Relaxed crystal structures

Ta2C (P-3m1), relaxed in PBE:
{"group": "P-3m1", "cell": {"a": 3.122, "c": 4.962}, "sites": [["Ta", "2d", "1/3", "2/3", 0.2527], ["C", "1a", 0, 0, 0]]}

Ta6C5 (C2/m), relaxed in PBE:
{"group": "C2/m", "cell": {"a": 5.465, "b": 9.477, "c": 5.456, "beta": 109.7}, "sites": [["Ta", "4i", 0.7391, 0, 0.2612], ["Ta", "8j", 0.2567, 0.1743, 0.2524], ["C", "4g", 0, 0.3357, 0], ["C", "4h", 0, 0.1667, 0.5], ["C", "2d", 0, 0.5, 0.5]]}

Ta3C2 (Fddd), relaxed in PBE:
{"group": "Fddd", "origin": 1, "cell": {"a": 8.896, "b": 6.215, "c": 18.785}, "sites": [["Ta", "16f", 0, 0.2477, 0], ["Ta", "32h", 0.2447, 0.0015, 0.0814], ["C", "16g", 0, 0, 0.0818], ["C", "16g", 0, 0, 0.2487]]}

Ta5C4 (I4/m), relaxed in PBE:
{"group": "I4/m", "cell": {"a": 6.995, "c": 4.495}, "sites": [["Ta", "2b", 0, 0, 0.5], ["Ta", "8h", 0.3062, 0.8934, 0], ["C", "8h", 0.4019, 0.1993, 0]]}

Ta5C4 (P-3m1), relaxed in PBE:
{"group": "P-3m1", "cell": {"a": 3.157, "c": 12.657}, "sites": [["Ta", "1a", 0, 0, 0], ["Ta", "2d", "1/3", "2/3", 0.2051], ["Ta", "2d", "2/3", "1/3", 0.4028], ["C", "2d", "2/3", "1/3", 0.1021], ["C", "2c", 0, 0, 0.3087]]}

Ta3C2 (C2/m), relaxed in PBE:
{"group": "C2/m", "cell": {"a": 5.442, "b": 9.422, "c": 10.249, "beta": 100.21}, "sites": [["Ta", "4i", 0.6962, 0, 0.1302], ["Ta", "8j", 0.2167, 0.1735, 0.1303], ["Ta", "4i", 0.1248, 0, 0.3737], ["Ta", "8j", 0.1273, 0.3335, 0.3807], ["C", "4g", 0, 0.3335, 0], ["C", "4i", 0.421, 0, 0.2574], ["C", "8j", 0.4183, 0.3322, 0.2575]]}

Ta7C6 (R-3), relaxed in PBE:
{"group": "R-3", "cell": {"a": 8.336, "c": 7.762}, "sites": [["Ta", "3b", 0, 0, 0.5], ["Ta", "18f", 0.0455, 0.2451, 0.175], ["C", "18f", 0.4276, 0.1424, 0.0005]]}
